Relaxed structures from a DFT study of Au on S's site in free-standing monolayer 2H-MoS2

They can include metastable forms and reference structures, such as a clean host or a free molecule. Learned potentials proposed many of the starting structures, and made any amorphous part.

A slab (AuMo36S71, charge +2, net moment 1 μB), relaxed in r2SCAN+rVV10:
108
Lattice="19.0338 0 0 -9.5169 16.4837 0 0 0 19" pbc="T T F"
S 3.166 1.85 7.72
S 6.34 1.838 7.738
S 9.516 1.836 7.736
S 12.693 1.838 7.734
S 15.869 1.851 7.718
S -1.6 4.564 7.719
S 1.599 4.563 7.72
S 4.76 4.579 7.742
S 7.93 4.58 7.74
S 11.102 4.581 7.738
S 14.274 4.579 7.74
S -3.177 7.319 7.735
S 0 7.312 7.734
S 3.177 7.318 7.737
S 6.346 7.323 7.74
S 9.516 7.325 7.741
S 12.686 7.324 7.739
S -4.764 10.07 7.737
S -1.589 10.067 7.732
S 1.589 10.066 7.732
S 4.763 10.07 7.736
S 7.933 10.071 7.739
S 11.101 10.072 7.74
S -6.353 12.82 7.738
S -3.18 12.821 7.733
S -0.001 12.82 7.73
S 3.179 12.82 7.731
S 6.353 12.82 7.735
S 9.517 12.818 7.741
S -7.95 15.563 7.72
S -4.77 15.574 7.736
S -1.59 15.573 7.733
S 1.59 15.573 7.731
S 4.77 15.573 7.733
S 7.951 15.564 7.718
S 0.001 1.831 7.77
Mo 3.147 0.014 9.281
Mo 6.338 0.005 9.288
Mo 9.517 0.002 9.286
Mo 12.696 0.005 9.285
Mo 15.886 0.014 9.278
Mo 4.755 2.749 9.297
Mo 7.929 2.749 9.293
Mo 11.105 2.749 9.291
Mo 14.279 2.749 9.293
Mo 1.6 2.754 9.277
Mo 17.435 2.754 9.276
Mo 0 5.465 9.279
Mo 3.172 5.489 9.297
Mo 6.346 5.494 9.297
Mo 9.517 5.494 9.294
Mo 12.687 5.495 9.294
Mo 15.861 5.49 9.294
Mo -1.588 8.233 9.286
Mo 1.588 8.233 9.287
Mo 4.76 8.238 9.293
Mo 7.931 8.241 9.295
Mo 11.102 8.241 9.294
Mo 14.274 8.238 9.292
Mo -3.175 10.987 9.286
Mo 0 10.985 9.282
Mo 3.175 10.987 9.285
Mo 6.348 10.989 9.291
Mo 9.517 10.987 9.296
Mo 12.686 10.989 9.293
Mo -4.767 13.738 9.288
Mo -1.59 13.738 9.283
Mo 1.589 13.737 9.281
Mo 4.767 13.738 9.285
Mo 7.934 13.738 9.295
Mo 11.099 13.738 9.296
Mo 9.517 16.468 9.276
S 3.151 1.829 10.841
S 6.343 1.83 10.847
S 9.518 1.83 10.843
S 12.691 1.83 10.844
S 15.882 1.83 10.838
S -1.575 4.561 10.838
S 1.573 4.56 10.84
S 7.932 4.578 10.85
S 11.102 4.577 10.848
S 14.271 4.58 10.849
S -3.171 7.324 10.845
S 0 7.309 10.834
S 3.171 7.325 10.846
S 6.345 7.326 10.85
S 9.517 7.325 10.849
S 12.689 7.326 10.848
S -4.758 10.072 10.844
S -1.585 10.069 10.837
S 1.585 10.069 10.837
S 4.758 10.074 10.843
S 7.93 10.072 10.849
S 11.103 10.072 10.849
S -6.346 12.822 10.847
S -3.175 12.822 10.838
S 0 12.82 10.833
S 3.175 12.823 10.836
S 6.345 12.822 10.844
S -7.941 15.587 10.84
S -4.773 15.576 10.836
S -1.589 15.568 10.837
S 1.59 15.568 10.836
S 4.773 15.576 10.832
S 7.94 15.587 10.838
S 4.762 4.58 10.853
S 9.516 12.816 10.851
Au 0.001 1.832 11.282

A slab (AuMo36S71, charge +1), relaxed in r2SCAN+rVV10:
108
Lattice="19.0338 0 0 -9.5169 16.4837 0 0 0 19" pbc="T T F"
S 3.172 1.849 7.725
S 6.344 1.836 7.746
S 9.516 1.833 7.746
S 12.69 1.835 7.742
S 15.867 1.85 7.722
S -1.601 4.568 7.723
S 1.601 4.567 7.724
S 4.762 4.58 7.749
S 7.931 4.579 7.748
S 11.102 4.58 7.745
S 14.272 4.58 7.745
S -3.176 7.324 7.742
S 0.001 7.318 7.742
S 3.177 7.322 7.745
S 6.347 7.325 7.747
S 9.517 7.325 7.747
S 12.687 7.326 7.745
S -4.761 10.072 7.746
S -1.588 10.071 7.743
S 1.588 10.07 7.743
S 4.761 10.071 7.746
S 7.932 10.071 7.746
S 11.102 10.071 7.746
S -6.349 12.818 7.745
S -3.176 12.82 7.745
S 0 12.82 7.744
S 3.176 12.82 7.743
S 6.35 12.818 7.743
S 9.518 12.816 7.747
S -7.947 15.561 7.725
S -4.765 15.571 7.745
S -1.588 15.57 7.745
S 1.588 15.57 7.743
S 4.767 15.571 7.742
S 7.95 15.561 7.723
S 0.001 1.832 7.774
Mo 3.15 0.013 9.288
Mo 6.341 0.004 9.3
Mo 9.517 0.001 9.301
Mo 12.694 0.003 9.296
Mo 15.886 0.013 9.284
Mo 4.758 2.749 9.305
Mo 7.93 2.748 9.304
Mo 11.105 2.748 9.301
Mo 14.277 2.749 9.3
Mo 1.603 2.756 9.279
Mo 17.433 2.757 9.278
Mo -0.001 5.468 9.285
Mo 3.173 5.492 9.304
Mo 6.347 5.495 9.306
Mo 9.517 5.494 9.303
Mo 12.687 5.495 9.302
Mo 15.86 5.493 9.3
Mo -1.588 8.236 9.297
Mo 1.588 8.236 9.298
Mo 4.76 8.24 9.303
Mo 7.931 8.241 9.304
Mo 11.103 8.241 9.303
Mo 14.274 8.24 9.301
Mo -3.174 10.988 9.301
Mo 0 10.986 9.299
Mo 3.174 10.988 9.3
Mo 6.347 10.988 9.302
Mo 9.517 10.986 9.304
Mo 12.687 10.988 9.303
Mo -4.764 13.737 9.3
Mo -1.588 13.737 9.3
Mo 1.589 13.737 9.298
Mo 4.765 13.737 9.297
Mo 7.934 13.736 9.302
Mo 11.101 13.736 9.303
Mo 9.518 16.466 9.279
S 3.153 1.831 10.847
S 15.881 1.83 10.844
S -1.576 4.563 10.843
S 1.574 4.561 10.845
S 0 7.309 10.845
S -7.939 15.586 10.846
S -4.772 15.576 10.848
S 4.774 15.576 10.844
S 7.941 15.586 10.844
S 6.345 1.831 10.86
S 9.519 1.831 10.858
S 12.691 1.831 10.855
S 4.763 4.582 10.862
S 7.933 4.578 10.861
S 11.103 4.578 10.859
S 14.271 4.581 10.857
S -3.172 7.325 10.856
S 3.172 7.326 10.858
S 6.346 7.327 10.861
S 9.517 7.325 10.86
S 12.688 7.326 10.859
S -4.758 10.072 10.858
S -1.586 10.069 10.854
S 1.586 10.07 10.855
S 4.759 10.074 10.858
S 7.931 10.072 10.86
S 11.104 10.071 10.86
S -6.345 12.82 10.858
S -3.175 12.822 10.856
S 0.001 12.82 10.853
S 3.176 12.823 10.854
S 6.345 12.821 10.856
S 9.517 12.814 10.86
S -1.588 15.569 10.856
S 1.591 15.569 10.854
Au 0.005 1.833 11.278

A slab (AuMo36S71, net moment 1 μB), relaxed in r2SCAN+rVV10:
108
Lattice="19.0338 0 0 -9.5169 16.4837 0 0 0 19" pbc="T T F"
S 3.19 1.837 7.74
S 15.833 1.829 7.723
S -1.594 4.595 7.731
S -0.001 1.839 7.799
S 6.351 1.83 7.764
S 9.514 1.829 7.762
S 12.677 1.829 7.753
S 1.595 4.572 7.754
S 4.762 4.578 7.771
S 7.93 4.579 7.766
S 11.097 4.58 7.76
S 14.267 4.582 7.753
S -3.177 7.332 7.755
S 0.003 7.32 7.763
S 3.176 7.321 7.768
S 6.345 7.327 7.77
S 9.515 7.329 7.767
S 12.685 7.331 7.761
S -4.762 10.077 7.766
S -1.586 10.073 7.762
S 1.589 10.07 7.765
S 4.762 10.073 7.77
S 7.932 10.077 7.772
S 11.1 10.079 7.77
S -6.349 12.824 7.772
S -3.174 12.819 7.765
S 0.001 12.817 7.763
S 3.176 12.818 7.765
S 6.353 12.824 7.771
S 9.518 12.827 7.779
S -7.942 15.567 7.758
S -4.758 15.566 7.766
S -1.586 15.565 7.763
S 1.585 15.564 7.76
S 4.762 15.565 7.762
S 7.949 15.572 7.761
Mo 3.167 0.009 9.316
Mo 6.348 0 9.32
Mo 12.688 0 9.313
Mo 15.869 0.012 9.309
Mo 1.637 2.73 9.294
Mo 4.767 2.741 9.322
Mo 7.932 2.746 9.321
Mo 11.1 2.746 9.315
Mo 14.264 2.743 9.303
Mo 17.382 2.759 9.259
Mo -0.002 5.479 9.31
Mo 3.174 5.489 9.324
Mo 6.347 5.494 9.325
Mo 9.516 5.495 9.32
Mo 12.684 5.496 9.312
Mo 15.857 5.499 9.304
Mo -4.76 8.243 9.317
Mo -1.587 8.239 9.315
Mo 1.587 8.238 9.32
Mo 4.759 8.24 9.326
Mo 7.931 8.243 9.326
Mo 11.102 8.244 9.322
Mo -6.346 10.992 9.325
Mo -3.172 10.988 9.32
Mo 0.001 10.986 9.319
Mo 3.173 10.988 9.323
Mo 6.347 10.992 9.327
Mo 9.517 10.992 9.33
Mo -7.929 13.743 9.333
Mo -4.758 13.735 9.323
Mo -1.586 13.734 9.319
Mo 1.588 13.734 9.318
Mo 4.76 13.736 9.321
Mo 7.934 13.745 9.333
Mo -9.499 16.48 9.317
Mo 0 16.481 9.318
S 3.174 1.82 10.884
S 6.35 1.828 10.879
S 9.519 1.829 10.874
S 12.687 1.831 10.869
S 15.864 1.836 10.864
S 1.577 4.546 10.861
S -1.591 4.553 10.852
S 4.763 4.576 10.879
S 7.934 4.577 10.878
S 11.104 4.578 10.872
S 14.272 4.578 10.86
S -3.173 7.322 10.87
S -0.002 7.313 10.868
S 3.169 7.322 10.88
S 6.345 7.325 10.881
S 9.518 7.326 10.878
S 12.689 7.325 10.873
S -4.757 10.072 10.876
S -1.585 10.068 10.874
S 1.585 10.07 10.877
S 4.758 10.073 10.88
S 7.931 10.074 10.884
S 11.105 10.073 10.882
S -6.341 12.822 10.883
S -3.17 12.819 10.877
S 0.001 12.818 10.874
S 3.173 12.821 10.876
S 6.343 12.826 10.882
S 9.518 12.824 10.888
S -7.925 15.592 10.882
S -4.76 15.57 10.872
S -1.584 15.565 10.875
S 1.589 15.567 10.872
S 4.764 15.573 10.866
S 7.939 15.6 10.871
Au -0.001 1.851 11.277

A slab (AuMo36S71, charge +1), relaxed in HSE06:
108
Lattice="18.902 0 0 -9.451 16.3696 0 0 0 19" pbc="T T F"
S 3.144 1.84 7.707
S 6.298 1.825 7.723
S 9.45 1.822 7.721
S 12.604 1.824 7.72
S 15.76 1.84 7.705
S -1.59 4.532 7.705
S 1.59 4.531 7.707
S 4.728 4.548 7.727
S 7.876 4.549 7.724
S 11.025 4.549 7.722
S 14.174 4.549 7.724
S -3.154 7.271 7.72
S 0 7.266 7.72
S 3.155 7.27 7.722
S 6.303 7.275 7.724
S 9.451 7.275 7.724
S 12.599 7.275 7.722
S -4.729 10.002 7.722
S -1.577 10 7.718
S 1.577 10 7.718
S 4.729 10.002 7.722
S 7.877 10.002 7.723
S 11.025 10.002 7.723
S -6.307 12.731 7.722
S -3.155 12.732 7.719
S 0 12.732 7.718
S 3.155 12.732 7.718
S 6.307 12.731 7.721
S 9.451 12.729 7.726
S -7.896 15.456 7.707
S -4.735 15.465 7.721
S -1.578 15.463 7.719
S 1.577 15.463 7.717
S 4.735 15.465 7.719
S 7.899 15.455 7.706
S 0.001 1.819 7.751
Mo 3.127 0.014 9.259
Mo 6.296 0.005 9.267
Mo 9.451 0.001 9.267
Mo 12.606 0.004 9.265
Mo 15.776 0.014 9.256
Mo 1.585 2.734 9.255
Mo 4.723 2.731 9.275
Mo 7.875 2.73 9.272
Mo 11.028 2.73 9.27
Mo 14.179 2.73 9.271
Mo 17.318 2.735 9.254
Mo -0.001 5.43 9.257
Mo 3.151 5.454 9.274
Mo 6.303 5.458 9.274
Mo 9.451 5.457 9.272
Mo 12.599 5.457 9.272
Mo 15.751 5.454 9.272
Mo -1.577 8.179 9.266
Mo 1.577 8.179 9.266
Mo 4.727 8.183 9.272
Mo 7.876 8.184 9.273
Mo 11.026 8.184 9.272
Mo 14.175 8.183 9.27
Mo -3.152 10.912 9.267
Mo 0 10.91 9.265
Mo 3.152 10.912 9.267
Mo 6.303 10.913 9.271
Mo 9.451 10.911 9.273
Mo 12.599 10.913 9.271
Mo -4.732 13.643 9.267
Mo -1.578 13.643 9.265
Mo 1.578 13.643 9.264
Mo 4.732 13.643 9.265
Mo 7.879 13.642 9.273
Mo 11.023 13.642 9.273
Mo 9.451 16.359 9.255
S 3.132 1.817 10.811
S 6.3 1.818 10.82
S 9.452 1.818 10.817
S 12.603 1.818 10.817
S 15.77 1.816 10.808
S -1.564 4.534 10.809
S 1.562 4.533 10.81
S 7.878 4.547 10.822
S 11.025 4.547 10.82
S 14.172 4.55 10.821
S 4.73 4.55 10.823
S -3.15 7.275 10.818
S 0 7.26 10.806
S 3.149 7.276 10.819
S 6.302 7.277 10.822
S 9.451 7.275 10.821
S 12.601 7.276 10.82
S -4.725 10.003 10.818
S -1.574 10 10.813
S 1.575 10.001 10.813
S 4.725 10.004 10.818
S 7.875 10.002 10.821
S 11.027 10.002 10.821
S -6.301 12.733 10.819
S -3.153 12.734 10.814
S 0 12.732 10.811
S 3.153 12.735 10.813
S 6.301 12.733 10.818
S 9.451 12.726 10.822
S -7.883 15.478 10.81
S -4.739 15.468 10.807
S -1.578 15.461 10.814
S 1.579 15.461 10.812
S 4.74 15.468 10.805
S 7.883 15.478 10.809
Au 0.002 1.82 11.295

A slab (AuMo36S71, net moment 1 μB), relaxed in HSE06:
108
Lattice="18.902 0 0 -9.451 16.3696 0 0 0 19" pbc="T T F"
S 3.161 1.829 7.722
S 6.305 1.819 7.74
S 9.448 1.818 7.74
S 12.589 1.817 7.733
S 15.723 1.815 7.702
S 1.584 4.539 7.739
S 4.728 4.549 7.75
S 7.875 4.55 7.745
S 11.021 4.549 7.74
S -1.58 4.565 7.713
S 14.169 4.551 7.734
S -3.154 7.282 7.737
S 0.004 7.27 7.747
S 9.448 7.28 7.748
S 12.597 7.281 7.743
S -4.728 10.007 7.745
S -1.574 10.002 7.743
S 1.579 10 7.748
S -6.306 12.734 7.747
S -3.151 12.73 7.741
S 0.002 12.728 7.743
S 3.154 12.729 7.747
S -7.893 15.461 7.736
S -4.726 15.46 7.74
S -1.574 15.458 7.739
S 1.575 15.457 7.739
S 4.728 15.457 7.743
S 7.897 15.464 7.743
S -0.001 1.827 7.771
S 3.154 7.271 7.751
S 6.301 7.278 7.752
S 4.729 10.004 7.754
S 7.877 10.008 7.754
S 11.023 10.009 7.75
S 6.309 12.735 7.754
S 9.45 12.737 7.757
Mo 17.265 2.736 9.229
Mo 0.017 0.003 9.29
Mo 3.143 0.009 9.283
Mo 6.303 0 9.286
Mo 12.599 0.001 9.285
Mo 15.76 0.009 9.282
Mo 1.616 2.708 9.272
Mo 4.732 2.723 9.291
Mo 7.877 2.728 9.29
Mo 11.023 2.728 9.286
Mo 14.166 2.724 9.276
Mo 0.001 5.441 9.285
Mo 3.153 5.452 9.297
Mo 6.303 5.456 9.297
Mo 9.45 5.458 9.292
Mo 12.597 5.458 9.286
Mo 15.747 5.46 9.277
Mo -4.727 8.186 9.29
Mo -1.576 8.182 9.289
Mo 1.576 8.181 9.296
Mo 4.726 8.183 9.301
Mo 7.876 8.187 9.3
Mo 11.025 8.188 9.295
Mo -6.302 10.916 9.296
Mo -3.15 10.913 9.291
Mo 0.001 10.91 9.292
Mo 3.151 10.912 9.297
Mo 6.303 10.917 9.302
Mo 9.452 10.917 9.303
Mo -7.874 13.648 9.301
Mo -4.725 13.641 9.289
Mo -1.575 13.64 9.288
Mo 1.576 13.64 9.29
Mo 4.727 13.642 9.295
Mo 7.88 13.649 9.305
Mo 0 16.368 9.287
S 3.155 1.805 10.845
S 6.305 1.815 10.838
S 9.452 1.816 10.835
S 12.599 1.819 10.832
S 15.754 1.821 10.827
S -1.58 4.519 10.815
S 1.567 4.517 10.829
S 4.73 4.543 10.842
S 7.879 4.545 10.841
S 11.027 4.546 10.836
S 14.174 4.546 10.825
S -3.151 7.271 10.835
S -0.002 7.264 10.834
S 3.148 7.271 10.846
S 6.302 7.274 10.847
S 9.453 7.275 10.843
S 12.602 7.274 10.838
S -4.724 10.004 10.839
S -1.575 10 10.838
S 1.574 10.001 10.843
S 4.725 10.004 10.847
S 7.877 10.005 10.85
S 11.029 10.004 10.846
S -6.296 12.736 10.843
S -3.149 12.732 10.837
S 0 12.732 10.837
S 3.15 12.734 10.842
S 6.3 12.739 10.848
S -7.868 15.482 10.842
S -4.727 15.463 10.83
S -1.575 15.459 10.834
S 1.576 15.461 10.835
S 4.73 15.467 10.831
S 7.884 15.492 10.835
S 9.454 12.735 10.851
Au 0.002 1.834 11.298

A slab (AuMo36S71, charge -1, net moment 2 μB), relaxed in r2SCAN+rVV10:
108
Lattice="19.0338 0 0 -9.5169 16.4837 0 0 0 19" pbc="T T F"
S 15.843 1.825 7.746
S -1.59 4.599 7.746
S 1.591 4.597 7.75
S 7.916 15.553 7.747
S 0.002 1.832 7.81
S 3.193 1.825 7.751
S 6.351 1.828 7.771
S 9.516 1.829 7.773
S 12.683 1.828 7.767
S 4.759 4.578 7.775
S 7.93 4.577 7.774
S 11.102 4.577 7.771
S 14.274 4.579 7.769
S -3.173 7.333 7.766
S 0.001 7.33 7.77
S 3.173 7.332 7.77
S 6.344 7.326 7.773
S 9.516 7.325 7.773
S 12.689 7.327 7.771
S -4.757 10.074 7.772
S -1.585 10.076 7.77
S 1.586 10.076 7.77
S 4.757 10.073 7.772
S 7.93 10.073 7.772
S 11.104 10.073 7.772
S -6.339 12.817 7.77
S -3.17 12.82 7.771
S 0 12.82 7.771
S 3.169 12.819 7.769
S 6.339 12.816 7.768
S 9.518 12.82 7.772
S -7.915 15.555 7.751
S -4.754 15.565 7.773
S -1.584 15.565 7.772
S 1.583 15.565 7.77
S 4.754 15.564 7.769
Mo 3.175 0.001 9.325
Mo 15.861 -0.001 9.32
Mo 4.765 2.74 9.324
Mo 7.932 2.744 9.329
Mo 11.103 2.744 9.326
Mo 14.27 2.74 9.318
Mo 1.637 2.775 9.287
Mo 17.398 2.776 9.282
Mo -3.17 5.503 9.318
Mo -0.001 5.495 9.322
Mo 3.169 5.503 9.323
Mo 6.345 5.494 9.328
Mo 9.517 5.493 9.328
Mo 12.689 5.494 9.324
Mo -4.757 8.243 9.326
Mo -1.586 8.247 9.324
Mo 1.586 8.247 9.325
Mo 4.757 8.243 9.328
Mo 7.93 8.242 9.328
Mo 11.104 8.242 9.327
Mo -6.343 10.989 9.328
Mo -3.17 10.99 9.327
Mo 0 10.99 9.326
Mo 3.17 10.99 9.327
Mo 6.343 10.989 9.327
Mo 9.517 10.988 9.326
Mo -7.922 13.735 9.322
Mo -4.753 13.733 9.327
Mo -1.585 13.735 9.327
Mo 1.585 13.735 9.326
Mo 4.754 13.733 9.324
Mo 7.922 13.735 9.321
Mo 9.515 16.427 9.284
Mo -3.167 16.48 9.328
Mo 0 16.48 9.327
Mo 3.168 16.48 9.324
S 3.16 1.832 10.879
S 6.346 1.827 10.885
S 9.518 1.829 10.882
S 12.69 1.827 10.88
S 15.874 1.831 10.873
S -1.581 4.568 10.873
S 1.578 4.568 10.876
S 4.755 4.577 10.876
S 7.93 4.577 10.883
S 11.105 4.577 10.881
S 14.279 4.576 10.871
S -3.17 7.327 10.88
S -0.001 7.327 10.876
S 3.169 7.328 10.883
S 6.343 7.326 10.883
S 9.517 7.325 10.882
S 12.691 7.324 10.88
S -4.756 10.073 10.882
S -1.585 10.074 10.882
S 1.585 10.075 10.883
S 4.757 10.074 10.882
S 7.931 10.075 10.882
S 11.103 10.074 10.882
S -6.342 12.822 10.883
S -3.17 12.819 10.884
S 0.001 12.82 10.882
S 3.171 12.82 10.882
S 6.341 12.822 10.881
S 9.517 12.825 10.874
S -7.938 15.581 10.875
S -4.757 15.566 10.879
S -1.584 15.565 10.884
S 1.586 15.565 10.882
S 4.758 15.566 10.875
S 7.936 15.579 10.875
Au 0.002 1.834 11.254

A slab (AuMo36S71, charge -1), relaxed in r2SCAN+rVV10:
108
Lattice="19.0338 0 0 -9.5169 16.4837 0 0 0 19" pbc="T T F"
S 3.215 1.832 7.738
S 15.832 1.824 7.74
S 1.608 4.61 7.742
S 7.915 15.551 7.746
S 0.01 1.839 7.809
S 6.364 1.83 7.764
S 9.522 1.829 7.773
S 12.681 1.826 7.772
S -1.577 4.553 7.776
S 4.78 4.59 7.76
S 7.947 4.583 7.774
S 11.113 4.58 7.782
S 14.282 4.573 7.787
S -3.169 7.313 7.787
S 0 7.321 7.773
S 3.182 7.341 7.765
S 6.357 7.338 7.775
S 9.528 7.333 7.786
S 12.696 7.326 7.792
S -4.761 10.072 7.792
S -1.592 10.067 7.783
S 1.581 10.072 7.774
S 4.76 10.078 7.775
S 7.937 10.082 7.784
S 11.105 10.081 7.793
S -6.355 12.831 7.788
S -3.179 12.817 7.782
S -0.009 12.813 7.774
S 3.161 12.813 7.769
S 6.339 12.818 7.775
S 9.516 12.832 7.79
S -7.95 15.59 7.777
S -4.76 15.568 7.771
S -1.588 15.561 7.772
S 1.574 15.56 7.768
S 4.735 15.554 7.76
Mo 3.184 0.027 9.322
Mo 6.348 0 9.325
Mo 4.782 2.75 9.309
Mo 7.94 2.747 9.327
Mo 11.103 2.743 9.332
Mo 14.268 2.727 9.331
Mo 17.383 2.674 9.306
Mo 1.669 2.786 9.257
Mo -3.161 5.477 9.338
Mo 0.028 5.487 9.324
Mo 3.187 5.51 9.31
Mo 6.359 5.502 9.323
Mo 9.527 5.496 9.336
Mo 12.696 5.488 9.342
Mo -4.752 8.236 9.346
Mo -1.581 8.235 9.337
Mo 1.588 8.242 9.326
Mo 4.763 8.248 9.329
Mo 7.937 8.25 9.337
Mo 11.11 8.246 9.346
Mo -6.345 10.998 9.347
Mo -3.173 10.988 9.341
Mo -0.004 10.985 9.333
Mo 3.168 10.987 9.329
Mo 6.342 10.993 9.335
Mo 9.516 11 9.344
Mo -4.76 13.743 9.337
Mo -1.59 13.733 9.332
Mo 1.577 13.73 9.326
Mo 4.744 13.729 9.325
Mo 7.913 13.743 9.335
Mo -7.939 13.756 9.341
Mo -0.003 16.479 9.327
Mo 3.158 16.475 9.323
Mo 6.323 16.473 9.313
Mo 9.428 16.474 9.314
S 6.351 1.831 10.88
S 9.517 1.826 10.885
S 12.683 1.818 10.886
S 15.852 1.786 10.903
S 3.174 1.855 10.87
S -1.558 4.515 10.858
S 1.609 4.56 10.867
S 4.769 4.583 10.866
S 7.936 4.579 10.884
S 11.108 4.573 10.892
S 14.285 4.562 10.89
S -3.158 7.311 10.895
S 0.008 7.313 10.883
S 3.176 7.328 10.881
S 6.348 7.329 10.885
S 9.521 7.328 10.894
S 12.696 7.321 10.899
S -4.757 10.074 10.899
S -1.584 10.068 10.892
S 1.585 10.068 10.885
S 4.755 10.075 10.887
S 7.929 10.081 10.894
S 11.103 10.081 10.9
S -6.349 12.84 10.896
S -3.175 12.824 10.892
S -0.004 12.817 10.886
S 3.163 12.816 10.883
S 6.331 12.824 10.888
S 9.509 12.839 10.894
S -7.966 15.626 10.861
S -4.763 15.58 10.882
S -1.59 15.568 10.884
S 1.578 15.561 10.882
S 4.741 15.558 10.874
S 7.888 15.589 10.903
Au 0.034 1.856 11.262

A slab (AuMo36S71, charge -1, net moment 2 μB), relaxed in HSE06:
108
Lattice="18.902 0 0 -9.451 16.3696 0 0 0 19" pbc="T T F"
S 3.172 1.812 7.727
S 6.309 1.815 7.749
S 12.594 1.815 7.749
S 15.731 1.812 7.727
S -1.579 4.569 7.727
S 1.58 4.569 7.727
S -3.151 7.284 7.749
S 3.151 7.284 7.749
S -6.293 12.727 7.749
S 6.294 12.727 7.749
S -7.859 15.446 7.727
S 7.859 15.446 7.727
S 0 1.819 7.777
S 9.451 1.816 7.754
S 4.728 4.548 7.751
S 7.877 4.546 7.754
S 11.026 4.546 7.754
S 14.175 4.548 7.751
S 0 7.282 7.752
S 6.3 7.277 7.754
S 9.451 7.276 7.755
S 12.602 7.277 7.754
S -4.723 10.005 7.754
S -1.574 10.008 7.753
S 1.574 10.008 7.753
S 4.724 10.005 7.754
S 7.875 10.004 7.754
S 11.028 10.004 7.754
S -3.146 12.731 7.753
S 0 12.732 7.755
S 3.146 12.731 7.753
S 9.451 12.73 7.751
S -4.72 15.457 7.752
S -1.572 15.457 7.753
S 1.572 15.457 7.753
S 4.72 15.457 7.752
Mo 3.152 -0.001 9.294
Mo 15.75 -0.001 9.293
Mo 4.733 2.722 9.291
Mo 7.877 2.726 9.301
Mo 11.025 2.726 9.301
Mo 14.17 2.722 9.291
Mo 1.621 2.755 9.252
Mo 17.282 2.754 9.252
Mo -3.148 5.466 9.291
Mo 0 5.459 9.293
Mo 3.149 5.466 9.291
Mo 6.302 5.457 9.299
Mo 9.451 5.456 9.301
Mo 12.601 5.457 9.298
Mo -4.724 8.187 9.301
Mo -1.575 8.191 9.299
Mo 1.576 8.191 9.299
Mo 4.725 8.187 9.301
Mo 7.875 8.185 9.301
Mo 11.027 8.185 9.301
Mo -6.298 10.913 9.301
Mo -3.147 10.915 9.302
Mo 0 10.915 9.302
Mo 3.148 10.915 9.302
Mo 6.299 10.913 9.301
Mo 9.451 10.912 9.298
Mo -7.867 13.639 9.291
Mo -4.72 13.638 9.299
Mo -1.573 13.641 9.302
Mo 1.574 13.641 9.302
Mo 4.721 13.638 9.299
Mo 7.867 13.639 9.291
Mo 9.451 16.318 9.252
Mo -3.144 16.367 9.299
Mo 0 16.367 9.302
Mo 3.145 16.367 9.299
S 3.139 1.82 10.836
S 6.3 1.817 10.846
S 9.451 1.817 10.849
S 12.603 1.817 10.846
S 15.764 1.82 10.836
S -1.57 4.537 10.836
S 1.57 4.537 10.836
S 4.722 4.545 10.837
S 7.875 4.546 10.847
S 11.028 4.546 10.847
S 14.181 4.545 10.837
S -3.147 7.276 10.846
S 0 7.277 10.841
S 3.148 7.276 10.846
S 6.299 7.275 10.847
S 9.451 7.276 10.848
S 12.603 7.275 10.847
S -4.724 10.005 10.848
S -1.574 10.005 10.85
S 1.575 10.005 10.85
S 4.724 10.005 10.848
S 7.876 10.006 10.847
S 11.027 10.006 10.847
S -6.299 12.734 10.846
S -3.149 12.732 10.85
S 3.149 12.732 10.85
S 6.299 12.734 10.846
S 9.451 12.737 10.837
S -7.882 15.47 10.836
S -4.724 15.46 10.841
S -1.574 15.459 10.85
S 1.575 15.459 10.85
S 4.725 15.46 10.841
S 7.882 15.47 10.836
S 0 12.732 10.85
Au 0.001 1.819 11.273
